Relaxed structures: P42/mbc SeO2(100) on R-3 MgTiO3(01-12)

2 cells of SeO2(100) on 3 of MgTiO3(01-12), with [001] along [2-1-10]; the film is strained by −0.3% and −0.9% in the plane and +1.7% along its normal. The learned potential PET-MAD placed the film on the substrate, for up to three pairs of terminations. DFT then relaxed up to 6 Å on each side of the interface, with the rest of the substrate held and the rest of the film rigid, and the same atoms of each slab alone.

The interface (30 Mg, 170 O, 40 Se and 30 Ti atoms), relaxed in r2SCAN+rVV10:
270
Lattice="5.0446 0 0 0 16.3374 0 0 0 53.76" pbc="T T F"
O 4.338 3.89 6.742
O 4.338 9.336 6.742
O 4.338 14.782 6.742
O 3.439 1.094 6.867
O 3.439 6.54 6.867
O 3.439 11.986 6.867
Mg 2.654 2.95 7.172
Mg 2.654 8.396 7.172
Mg 2.654 13.842 7.172
Ti 4.856 0.079 7.267
Ti 4.856 5.525 7.267
Ti 4.856 10.971 7.267
O 1.063 1.642 7.738
O 1.063 7.088 7.738
O 1.063 12.533 7.738
O 1.584 4.521 7.89
O 1.584 9.967 7.89
O 1.584 15.413 7.89
Ti 2.415 0.558 8.621
Mg 0.066 3.153 8.632
Ti 2.415 6.004 8.621
Mg 0.066 8.599 8.632
Ti 2.415 11.45 8.621
Mg 0.066 14.045 8.632
O 4.203 5.251 8.99
O 4.203 10.697 8.99
O 4.203 16.143 8.99
O 3.238 2.476 9.112
O 3.238 7.921 9.112
O 3.238 13.367 9.112
O 1.809 0.663 10.375
O 1.809 6.109 10.375
O 1.809 11.555 10.375
O 0.849 3.347 10.512
O 0.849 8.793 10.512
O 0.849 14.239 10.512
Ti 2.535 2.595 10.808
Mg 5.041 5.286 10.828
Ti 2.535 8.041 10.808
Mg 5.041 10.732 10.828
Ti 2.535 13.487 10.808
Mg 5.041 16.178 10.828
O 3.511 3.998 11.548
O 3.511 9.444 11.548
O 3.511 14.89 11.548
O 4.061 1.432 11.634
O 4.061 6.878 11.634
O 4.061 12.324 11.634
Mg 2.522 0.131 12.359
Ti 0 2.844 12.365
Mg 2.522 5.576 12.359
Ti 0 8.29 12.365
Mg 2.522 11.022 12.359
Ti 0 13.736 12.365
O 1.681 2.078 12.654
O 1.681 7.523 12.654
O 1.681 12.969 12.654
O 0.697 4.775 12.769
O 0.697 10.221 12.769
O 0.697 15.667 12.769
O 4.348 2.989 14.094
O 4.348 8.435 14.094
O 4.348 13.881 14.094
O 3.364 0.241 14.209
O 3.364 5.687 14.209
O 3.364 11.133 14.209
Mg 2.522 2.188 14.503
Ti 0 4.92 14.498
Mg 2.522 7.634 14.503
Ti 0 10.366 14.498
Mg 2.522 13.08 14.503
Ti 0 15.812 14.498
O 0.984 0.886 15.228
O 0.984 6.332 15.228
O 0.984 11.778 15.228
O 1.538 3.769 15.326
O 1.538 9.215 15.326
O 1.538 14.66 15.326
Mg 0 2.467 16.05
Ti 2.522 5.181 16.056
Mg 0 7.913 16.05
Ti 2.522 10.626 16.056
Mg 0 13.359 16.05
Ti 2.522 16.072 16.056
O 4.203 4.414 16.345
O 4.203 9.86 16.345
O 4.203 15.306 16.345
O 3.219 1.666 16.46
O 3.219 7.112 16.46
O 3.219 12.558 16.46
O 1.826 5.325 17.785
O 1.826 10.771 17.785
O 1.826 16.217 17.785
O 0.842 2.578 17.9
O 0.842 8.023 17.9
O 0.842 13.469 17.9
Ti 2.522 1.811 18.189
Mg 0 4.525 18.195
Ti 2.522 7.257 18.189
Mg 0 9.97 18.195
Ti 2.522 12.703 18.189
Mg 0 15.416 18.195
O 3.511 3.209 18.925
O 3.513 8.656 18.911
O 3.499 14.113 18.928
O 4.049 0.649 19.021
O 4.064 6.094 19.015
O 4.06 11.553 19.009
Mg 2.529 4.804 19.746
Mg 2.53 10.239 19.714
Ti 5.036 12.952 19.748
Ti 5.021 2.067 19.752
Ti 0 7.495 19.752
Mg 2.524 15.704 19.756
O 1.662 1.29 20.017
O 1.691 6.748 20.048
O 1.673 12.2 20.038
O 0.719 3.961 20.193
O 0.717 9.443 20.165
O 0.685 14.909 20.19
O 4.32 13.111 21.442
O 4.334 2.116 21.467
O 4.362 7.633 21.451
O 3.387 10.31 21.539
O 3.393 4.784 21.569
O 3.34 15.868 21.703
Mg 2.442 1.49 21.823
Mg 2.516 6.931 21.927
Ti 0.138 9.524 21.929
Mg 2.486 12.345 21.894
Ti 0.02 15.037 21.919
Ti 0.128 4.095 21.964
O 0.99 5.552 22.635
O 1.002 0.124 22.668
O 0.945 11.03 22.655
O 1.491 13.879 22.713
O 1.508 2.957 22.821
O 1.518 8.478 22.75
Ti 2.745 4.57 23.341
Ti 2.734 10.009 23.252
Mg 5.003 1.708 23.373
Ti 2.565 15.246 23.422
Mg 5.011 7.146 23.505
Mg 4.934 12.569 23.459
O 4.102 14.409 23.624
O 4.163 3.515 23.698
O 3.292 6.207 23.718
O 4.161 9.024 23.706
O 3.213 11.657 23.795
O 3.427 0.687 24.317
O 1.399 15.169 25.013
O 0.987 7.133 25.215
Se 3.767 0.805 26.072
O 2.307 5 26.229
O 0.003 13.196 26.186
O 4.885 5.018 26.3
O 2.424 13.201 26.339
O 4.151 15.519 26.392
Se 1.075 14.614 26.511
Se 1.075 6.292 26.593
O 3.5 7.417 26.69
O 2.208 0.81 26.759
Se 3.576 9.029 26.796
Se 3.584 4.824 27.532
Se 3.715 13.114 27.463
O 3.617 3.22 27.667
O 0.056 9.028 27.731
O 3.808 11.484 27.698
O 2.478 9.207 28.221
Se 1.139 10.431 28.184
Se 1.113 2.006 28.269
O 5.034 0.843 28.392
O 1.24 13.203 28.838
O 1.181 4.934 28.894
O 1.74 2.048 29.8
O 0.96 10.461 29.797
Se 1.223 13.477 30.446
Se 1.22 5.271 30.486
O 2.487 6.569 30.473
O 5.019 6.589 30.497
O 2.479 14.767 30.486
O 5.003 14.756 30.477
O 3.776 4.076 30.717
O 3.719 12.232 30.701
Se 3.747 2.475 31.059
Se 3.747 10.644 31.059
Se 3.747 6.566 31.769
Se 3.747 14.735 31.769
O 3.744 8.152 32.134
O 3.744 16.321 32.134
Se 1.224 1.218 32.419
O 2.482 2.505 32.352
O 5.011 2.507 32.354
Se 1.224 9.387 32.419
O 2.482 10.674 32.352
O 5.011 10.675 32.354
O 1.224 6.218 32.985
O 1.224 14.387 32.985
O 1.226 0.994 34.044
O 1.226 9.162 34.044
Se 1.226 5.993 34.612
Se 1.226 14.162 34.612
O 2.479 4.704 34.671
O 5.013 4.706 34.671
O 2.479 12.873 34.671
O 5.013 12.875 34.671
O 3.747 7.233 34.912
O 3.747 15.401 34.912
Se 3.746 0.651 35.273
Se 3.746 8.819 35.273
Se 3.747 4.738 35.964
Se 3.747 12.907 35.964
O 3.75 3.153 36.325
O 3.75 11.322 36.325
O 2.486 0.614 36.571
O 5.01 0.609 36.566
Se 1.223 1.898 36.621
O 2.486 8.783 36.571
O 5.01 8.778 36.566
Se 1.223 10.067 36.621
O 1.224 5.076 37.176
O 1.224 13.245 37.176
O 1.221 2.119 38.246
O 1.221 10.288 38.246
Se 1.223 5.308 38.802
Se 1.223 13.477 38.802
O 2.482 6.594 38.86
O 5.014 6.598 38.861
O 2.482 14.763 38.86
O 5.014 14.767 38.861
O 3.745 4.064 39.079
O 3.745 12.232 39.079
Se 3.747 2.475 39.443
Se 3.747 10.644 39.443
Se 3.747 6.566 40.153
Se 3.747 14.735 40.153
O 3.744 8.152 40.518
O 3.744 16.321 40.518
O 2.489 2.522 40.736
O 5.004 2.523 40.736
O 2.489 10.691 40.736
O 5.004 10.692 40.736
Se 1.224 1.231 40.828
Se 1.224 9.4 40.828
O 1.219 6.169 41.453
O 1.219 14.338 41.453
O 1.227 0.998 42.436
O 1.227 9.167 42.436
Se 1.219 6.034 43.068
Se 1.219 14.202 43.068
O 2.451 4.701 43.252
O 5.044 4.694 43.263
O 3.753 7.163 43.305
O 2.451 12.87 43.252
O 5.044 12.863 43.263
O 3.753 15.332 43.305
Se 3.748 0.578 43.781
Se 3.748 8.746 43.781
Se 3.743 4.738 44.491
Se 3.743 12.907 44.491
O 3.741 3.163 44.881
O 3.741 11.332 44.881
O 2.477 0.45 45.007
O 5.011 0.454 45.016
O 2.477 8.619 45.007
O 5.011 8.623 45.016
Se 1.224 1.797 45.222
Se 1.224 9.966 45.222
O 1.228 1.997 46.797
O 1.228 10.166 46.797

The strained slab of P42/mbc SeO2(100) alone (80 O and 40 Se atoms), relaxed in r2SCAN+rVV10:
120
Lattice="5.0446 0 0 0 16.3374 0 0 0 35.84" pbc="T T F"
O 1.446 6.199 6.824
O 0.952 14.384 6.843
Se 1.388 5.987 8.393
Se 1.02 14.166 8.411
O 0.084 4.689 8.516
O 2.329 12.875 8.54
O 2.598 4.592 8.624
O 3.898 7.368 8.71
O 4.86 12.768 8.658
O 3.553 15.528 8.718
Se 3.645 0.763 9.094
Se 3.809 8.938 9.094
Se 3.908 4.746 9.795
Se 3.543 12.917 9.825
O 0.082 0.663 10.099
O 2.32 8.833 10.091
O 3.965 3.147 10.221
O 3.48 11.319 10.253
O 2.521 0.82 10.494
Se 1.187 2.07 10.486
O 4.923 8.99 10.497
Se 1.222 10.237 10.495
O 1.235 5.118 11.158
O 1.174 13.278 11.155
O 1.062 2.191 12.098
O 1.343 10.348 12.11
Se 1.212 5.4 12.755
O 2.462 6.702 12.803
O 4.989 6.689 12.792
Se 1.199 13.569 12.752
O 2.469 14.856 12.79
O 4.993 14.871 12.8
O 3.718 4.164 13.033
O 3.738 12.333 13.036
Se 3.728 2.573 13.37
Se 3.728 10.742 13.37
Se 3.728 6.664 14.08
Se 3.728 14.833 14.08
O 3.725 0.082 14.445
O 3.725 8.25 14.445
Se 1.206 1.316 14.729
O 2.464 2.603 14.662
O 4.993 2.605 14.664
Se 1.206 9.485 14.729
O 2.464 10.772 14.662
O 4.993 10.774 14.664
O 1.206 6.316 15.296
O 1.206 14.485 15.296
O 1.208 1.092 16.354
O 1.208 9.261 16.354
Se 1.207 6.091 16.922
Se 1.207 14.26 16.922
O 2.461 4.802 16.981
O 4.995 4.804 16.981
O 2.461 12.971 16.981
O 4.995 12.973 16.981
O 3.729 7.331 17.222
O 3.729 15.5 17.222
Se 3.728 0.749 17.583
Se 3.728 8.918 17.583
Se 3.729 4.836 18.274
Se 3.729 13.005 18.274
O 3.732 3.252 18.635
O 3.732 11.42 18.635
O 2.467 0.713 18.882
O 4.991 0.708 18.876
Se 1.205 1.996 18.931
O 2.467 8.881 18.882
O 4.991 8.876 18.876
Se 1.205 10.165 18.931
O 1.206 5.174 19.486
O 1.206 13.343 19.486
O 1.202 2.218 20.557
O 1.202 10.386 20.557
Se 1.205 5.406 21.112
Se 1.205 13.575 21.112
O 2.463 6.693 21.171
O 4.996 6.697 21.171
O 2.463 14.862 21.171
O 4.996 14.865 21.171
O 3.727 4.162 21.389
O 3.727 12.331 21.389
Se 3.728 2.573 21.753
Se 3.728 10.742 21.753
Se 3.728 6.664 22.463
Se 3.728 14.833 22.463
O 3.725 0.082 22.828
O 3.725 8.25 22.828
O 2.47 2.62 23.046
O 4.986 2.621 23.047
O 2.47 10.789 23.046
O 4.986 10.79 23.047
Se 1.206 1.329 23.138
Se 1.206 9.498 23.138
O 1.2 6.267 23.764
O 1.2 14.436 23.764
O 1.208 1.096 24.746
O 1.208 9.265 24.746
Se 1.201 6.132 25.378
Se 1.201 14.301 25.378
O 2.432 4.8 25.563
O 5.026 4.792 25.573
O 3.734 7.261 25.615
O 2.432 12.968 25.563
O 5.026 12.961 25.573
O 3.734 15.43 25.615
Se 3.729 0.676 26.091
Se 3.729 8.845 26.091
Se 3.724 4.836 26.801
Se 3.724 13.005 26.801
O 3.723 3.262 27.191
O 3.723 11.431 27.191
O 2.459 0.548 27.317
O 4.992 0.553 27.327
O 2.459 8.717 27.317
O 4.992 8.721 27.327
Se 1.206 1.896 27.533
Se 1.206 10.065 27.533
O 1.21 2.095 29.107
O 1.21 10.264 29.107
